Relaxed structures: Fm-3m ThO2(110) on R-3c LaAlO3(10-14)

2 cells of ThO2(110) on 1 of LaAlO3(10-14), with [001] along [1-210]; the film is strained by −4.3% and −4.4% in the plane and +4.6% along its normal. The learned potential PET-MAD placed the film on the substrate, for up to three pairs of terminations. DFT then relaxed up to 6 Å on each side of the interface, with the rest of the substrate held and the rest of the film rigid, and the same atoms of each slab alone.

The interface (14 Al, 14 La, 82 O and 20 Th atoms), relaxed in r2SCAN+rVV10:
130
Lattice="5.3496 0 0 0 7.5583 0 0 0 53.76" pbc="T T F"
O 4.331 3.742 7.432
O 4.316 7.544 7.476
O 2.484 1.871 8.34
La 5.292 1.87 8.433
O 2.603 5.635 8.399
La 5.268 5.641 8.397
Al 2.841 3.738 8.522
Al 2.821 7.549 8.544
O 1.249 7.492 9.621
O 1.307 3.794 9.698
O 3.935 3.668 9.948
O 3.873 0.053 10.015
Al 5.344 3.751 11.138
La 2.647 5.626 11.136
O 5.26 5.645 11.119
Al 0.007 7.535 11.137
O 0.126 1.863 11.158
La 2.646 1.879 11.183
O 1.434 7.44 12.379
O 4.011 3.67 12.493
O 1.331 3.849 12.482
O 4.123 0.06 12.6
La 0 1.868 13.813
O 2.524 1.868 13.813
Al 2.675 3.758 13.813
La 0 5.647 13.813
O 2.825 5.647 13.813
Al 2.675 7.537 13.813
O 4.087 3.655 15.073
O 1.262 7.434 15.073
O 3.937 0.089 15.223
O 1.413 3.868 15.223
O 0.15 1.875 16.483
La 2.675 1.875 16.483
Al 0 3.765 16.483
La 2.675 5.654 16.483
O 5.199 5.654 16.483
Al 0 7.544 16.483
O 3.937 3.662 17.743
O 1.413 7.441 17.743
O 4.087 0.096 17.893
O 1.262 3.875 17.893
La 0 1.882 19.152
O 2.524 1.882 19.152
Al 2.675 3.772 19.152
La 0 5.662 19.152
O 2.825 5.662 19.152
Al 2.675 7.551 19.152
O 4.128 3.646 20.369
O 4.028 0.126 20.467
O 1.353 7.46 20.526
O 1.448 3.873 20.623
La 2.661 1.876 21.744
O 5.197 5.662 21.755
Al 5.328 7.526 21.848
O 0.173 1.889 21.877
Al 5.343 3.804 21.851
La 2.654 5.681 21.863
O 3.845 3.666 22.944
O 3.901 0.119 23.005
O 1.161 3.918 23.436
O 1.212 7.42 23.37
Al 2.782 0.008 24.371
Al 2.77 3.77 24.36
O 2.405 1.886 24.484
La 5.318 1.885 24.491
O 2.712 5.67 24.554
La 5.345 5.669 24.995
O 4.131 0.114 25.589
O 4.132 3.666 25.561
O 5.329 5.663 27.297
O 5.331 1.889 27.836
Th 3.975 3.751 27.949
Th 3.977 0.022 27.956
O 2.663 1.887 27.967
O 2.695 5.666 28.061
Th 1.319 1.888 29.876
O 5.318 3.841 29.886
O 5.32 7.493 29.89
O 2.695 0.028 30.012
O 2.696 3.746 30.009
Th 1.393 5.665 29.963
Th 4.016 0.005 32.018
O 0.033 1.888 31.973
O 2.649 1.887 32.036
Th 4.016 3.769 32.018
O 0.037 5.666 32.022
O 2.65 5.666 32.003
Th 1.345 1.887 34.067
O 2.718 3.776 34.067
O 5.321 3.777 34.069
Th 1.345 5.666 34.067
O 2.718 7.555 34.067
O 5.321 7.556 34.069
O 0.043 1.887 36.134
O 2.646 1.887 36.136
Th 4.019 3.776 36.134
O 0.043 5.666 36.134
O 2.646 5.667 36.136
Th 4.019 7.556 36.134
Th 1.345 1.887 38.201
O 2.718 3.776 38.201
O 5.321 3.777 38.203
Th 1.345 5.666 38.201
O 2.718 7.555 38.201
O 5.321 7.556 38.203
O 0.043 1.887 40.268
O 2.646 1.887 40.27
Th 4.019 3.776 40.268
O 0.043 5.666 40.268
O 2.646 5.667 40.27
Th 4.019 7.556 40.268
Th 1.347 1.888 42.319
O 2.719 3.778 42.331
O 5.322 3.777 42.329
Th 1.347 5.667 42.319
O 2.719 7.557 42.331
O 5.322 7.556 42.329
O 0.061 1.888 44.397
O 2.632 1.888 44.396
O 0.061 5.667 44.397
O 2.632 5.667 44.396
Th 4.023 3.778 44.493
Th 4.023 7.557 44.493
Th 1.349 1.889 46.303
Th 1.349 5.668 46.303
O 0.036 3.776 46.39
O 2.657 3.777 46.39
O 0.036 7.555 46.39
O 2.657 7.556 46.39

The strained slab of Fm-3m ThO2(110) alone (40 O and 20 Th atoms), relaxed in r2SCAN+rVV10:
60
Lattice="5.3496 0 0 0 7.5583 0 0 0 32" pbc="T T F"
O 2.485 1.882 6.77
O 5.108 1.882 6.77
O 2.486 5.661 6.771
O 5.107 5.661 6.771
Th 3.796 3.771 6.856
Th 3.796 7.551 6.856
Th 1.122 1.882 8.717
Th 1.122 5.661 8.717
O 2.501 3.771 8.778
O 5.092 3.771 8.778
O 2.501 7.55 8.778
O 5.092 7.55 8.778
O 2.429 1.881 10.838
O 5.163 1.882 10.839
O 2.429 5.66 10.838
O 5.163 5.661 10.838
Th 3.796 3.771 10.857
Th 3.796 7.55 10.857
Th 1.121 1.882 12.899
O 2.495 3.771 12.899
O 5.098 3.772 12.9
Th 1.121 5.661 12.899
O 2.495 7.55 12.899
O 5.098 7.551 12.9
O 2.423 1.882 14.967
O 5.17 1.881 14.966
Th 3.796 3.771 14.966
O 2.423 5.661 14.967
O 5.17 5.66 14.966
Th 3.796 7.55 14.966
Th 1.121 1.882 17.033
O 2.495 3.771 17.033
O 5.098 3.772 17.034
Th 1.121 5.661 17.033
O 2.495 7.55 17.033
O 5.098 7.551 17.034
O 2.423 1.882 19.101
O 5.17 1.881 19.1
Th 3.796 3.771 19.1
O 2.423 5.661 19.101
O 5.17 5.66 19.1
Th 3.796 7.55 19.1
Th 1.123 1.883 21.15
O 2.495 3.772 21.163
O 5.099 3.771 21.16
Th 1.123 5.662 21.15
O 2.495 7.551 21.163
O 5.099 7.55 21.16
O 2.409 1.882 23.227
O 5.188 1.882 23.229
O 2.409 5.661 23.227
O 5.188 5.661 23.229
Th 3.8 3.772 23.324
Th 3.8 7.551 23.324
Th 1.125 1.883 25.134
Th 1.125 5.662 25.134
O 2.433 3.772 25.222
O 5.162 3.771 25.221
O 5.162 7.55 25.221
O 2.433 7.551 25.222

The interface (14 Al, 14 La, 82 O and 20 Th atoms), relaxed in r2SCAN+rVV10:
130
Lattice="5.3496 0 0 0 7.5583 0 0 0 51.84" pbc="T T F"
O 1.676 3.75 6.663
O 3.669 7.53 6.666
O 0.037 1.844 7.637
La 2.666 1.843 7.613
La 2.683 5.625 7.613
O 5.315 5.625 7.635
Al 0.211 3.741 7.755
Al 5.137 7.52 7.755
O 3.907 3.704 8.764
O 1.441 7.483 8.769
O 4.159 0.001 9.265
O 1.188 3.781 9.263
O 2.598 1.855 10.341
Al 2.676 3.744 10.347
O 2.753 5.633 10.342
Al 2.672 7.523 10.348
La 0.007 1.851 10.368
La 5.341 5.63 10.368
O 4.128 3.674 11.56
O 1.222 7.453 11.562
O 3.88 0.045 11.828
O 1.469 3.824 11.829
O 0.15 1.861 13.023
La 2.675 1.861 13.023
Al 0 3.75 13.023
La 2.675 5.64 13.023
O 5.199 5.64 13.023
Al 0 7.53 13.023
O 3.937 3.647 14.282
O 1.413 7.427 14.282
O 4.087 0.081 14.432
O 1.262 3.861 14.432
La 0 1.868 15.692
O 2.524 1.868 15.692
Al 2.675 3.758 15.692
La 0 5.647 15.692
O 2.825 5.647 15.692
Al 2.675 7.537 15.692
O 4.087 3.655 16.952
O 1.262 7.434 16.952
O 3.937 0.089 17.102
O 1.413 3.868 17.102
O 0.15 1.875 18.362
La 2.675 1.875 18.362
Al 0 3.765 18.362
La 2.675 5.654 18.362
O 5.199 5.654 18.362
Al 0 7.544 18.362
O 3.871 3.685 19.54
O 1.483 7.482 19.537
O 4.14 0.064 19.872
O 1.212 3.831 19.875
La 0.019 1.888 20.969
O 2.758 5.663 21.016
La 5.334 5.669 20.967
O 2.602 1.886 21.078
Al 2.709 3.779 21.094
Al 2.649 7.544 21.093
O 4.262 3.749 22.058
O 1.097 7.506 22.052
O 3.739 0.021 22.819
O 1.628 3.833 22.834
Al 5.255 3.785 23.485
Al 0.112 7.547 23.482
O 0.058 1.891 23.642
O 5.303 5.673 23.693
La 2.675 1.886 24.123
La 2.703 5.66 24.266
O 3.989 3.737 24.781
O 1.391 7.555 24.768
O 1.404 5.467 26.606
O 4.025 1.689 26.652
O 1.397 2.014 26.658
O 4.018 5.791 26.651
Th 5.284 3.734 26.769
Th 0.132 7.526 26.771
Th 2.709 1.853 28.691
O 4.06 3.742 28.702
Th 2.713 5.632 28.693
O 1.36 7.516 28.7
O 1.331 3.752 28.796
O 4.088 7.522 28.803
O 1.405 1.832 30.795
O 4.016 1.877 30.798
Th 0.051 3.744 30.818
O 4.016 5.61 30.794
O 1.406 5.655 30.8
Th 0.022 7.523 30.819
Th 2.711 1.854 32.86
O 1.338 3.744 32.861
O 4.085 3.744 32.86
Th 2.711 5.633 32.86
O 1.338 7.524 32.861
O 4.085 7.523 32.86
O 1.41 1.854 34.927
O 4.013 1.855 34.929
Th 0.037 3.744 34.927
O 1.41 5.633 34.927
O 4.013 5.634 34.929
Th 0.037 7.523 34.927
Th 2.711 1.854 36.994
O 1.338 3.744 36.996
O 4.085 3.744 36.994
Th 2.711 5.633 36.994
O 1.338 7.524 36.996
O 4.085 7.523 36.994
O 1.41 1.854 39.061
O 4.013 1.855 39.063
Th 0.037 3.744 39.061
O 1.41 5.633 39.061
O 4.013 5.634 39.063
Th 0.037 7.523 39.061
Th 2.713 1.856 41.112
O 1.339 3.744 41.122
O 4.085 3.745 41.124
Th 2.713 5.635 41.112
O 1.339 7.523 41.122
O 4.085 7.524 41.124
O 1.428 1.855 43.19
O 3.999 1.855 43.189
O 1.428 5.634 43.19
O 3.999 5.634 43.189
Th 0.041 3.745 43.286
Th 0.041 7.524 43.286
Th 2.716 1.856 45.096
Th 2.716 5.635 45.096
O 1.402 3.744 45.183
O 4.023 3.745 45.183
O 1.402 7.523 45.183
O 4.023 7.524 45.183

The interface (14 Al, 14 La, 82 O and 20 Th atoms), relaxed in r2SCAN+rVV10:
130
Lattice="5.3496 0 0 0 7.5583 0 0 0 51.84" pbc="T T F"
O 1.693 7.523 6.648
O 3.652 3.746 6.65
O 0.055 1.879 7.611
La 2.665 1.887 7.615
La 2.684 5.663 7.615
O 5.296 5.656 7.613
Al 5.129 3.759 7.735
Al 0.22 7.539 7.735
O 3.93 0.034 8.793
O 1.417 3.813 8.798
O 4.14 3.696 9.225
O 1.208 7.476 9.224
O 2.571 1.865 10.341
Al 2.689 3.753 10.347
O 2.78 5.645 10.34
Al 2.66 7.532 10.346
La 0.002 1.863 10.363
La 5.347 5.641 10.364
O 4.055 0.058 11.637
O 1.296 3.838 11.639
O 3.959 3.661 11.747
O 1.392 7.439 11.748
O 0.15 1.861 13.022
La 2.675 1.861 13.022
Al 0 3.75 13.022
La 2.675 5.64 13.022
O 5.199 5.64 13.022
Al 0 7.53 13.022
O 3.937 3.647 14.282
O 1.413 7.427 14.282
O 4.087 0.081 14.432
O 1.262 3.861 14.432
La 0 1.868 15.691
O 2.524 1.868 15.691
Al 2.675 3.758 15.691
La 0 5.647 15.691
O 2.825 5.647 15.691
Al 2.675 7.537 15.691
O 4.087 3.655 16.951
O 1.262 7.434 16.951
O 3.937 0.089 17.102
O 1.413 3.868 17.102
O 0.15 1.875 18.361
La 2.675 1.875 18.361
Al 0 3.765 18.361
La 2.675 5.654 18.361
O 5.199 5.654 18.361
Al 0 7.544 18.361
O 3.933 0.06 19.612
O 1.42 3.858 19.609
O 4.085 3.689 19.808
O 1.268 7.456 19.805
La 0.016 1.867 20.971
O 2.576 1.865 21.014
La 5.333 5.648 20.972
Al 2.627 3.753 21.093
O 2.77 5.643 21.075
Al 2.72 7.545 21.093
O 4.241 0.038 22.094
O 1.102 3.793 22.086
O 3.748 3.684 22.805
O 1.597 7.496 22.8
Al 0.108 3.745 23.501
Al 5.242 7.541 23.504
O 0.069 1.857 23.717
O 5.282 5.635 23.665
La 2.687 5.653 24.124
La 2.671 1.872 24.26
O 1.394 3.798 24.784
O 3.966 7.539 24.797
O 4.006 2.091 26.623
O 1.393 5.872 26.623
O 1.391 1.763 26.661
O 4.022 5.546 26.711
Th 5.275 0.029 26.784
Th 0.124 3.82 26.785
O 4.051 0.044 28.717
Th 2.697 1.922 28.706
O 1.351 3.817 28.713
Th 2.706 5.702 28.706
O 1.321 0.025 28.81
O 4.078 3.795 28.818
Th 0.04 0.03 30.833
O 1.395 1.942 30.806
O 4.005 1.896 30.817
Th 0.01 3.809 30.834
O 1.394 5.677 30.817
O 4.004 5.721 30.805
O 1.327 0.029 32.876
O 4.073 0.029 32.875
Th 2.7 1.918 32.875
O 1.327 3.808 32.876
O 4.073 3.808 32.875
Th 2.7 5.697 32.875
Th 0.025 0.029 34.942
O 1.399 1.918 34.942
O 4.002 1.919 34.943
Th 0.025 3.808 34.942
O 1.399 5.697 34.942
O 4.002 5.698 34.943
O 1.327 0.029 37.011
O 4.073 0.029 37.009
Th 2.7 1.918 37.009
O 1.327 3.808 37.011
O 4.073 3.808 37.009
Th 2.7 5.697 37.009
Th 0.025 0.029 39.076
O 1.399 1.918 39.076
O 4.002 1.919 39.078
Th 0.025 3.808 39.076
O 1.399 5.697 39.076
O 4.002 5.698 39.078
O 1.328 0.029 41.137
O 4.074 0.03 41.139
Th 2.702 1.92 41.127
O 1.328 3.808 41.137
O 4.074 3.809 41.139
Th 2.702 5.699 41.127
O 1.417 1.919 43.205
O 3.988 1.919 43.204
O 1.417 5.698 43.205
O 3.988 5.698 43.204
Th 0.029 0.03 43.301
Th 0.029 3.809 43.301
Th 2.704 1.92 45.111
Th 2.704 5.699 45.111
O 1.391 0.029 45.198
O 4.012 0.029 45.198
O 1.391 3.808 45.198
O 4.012 3.808 45.198
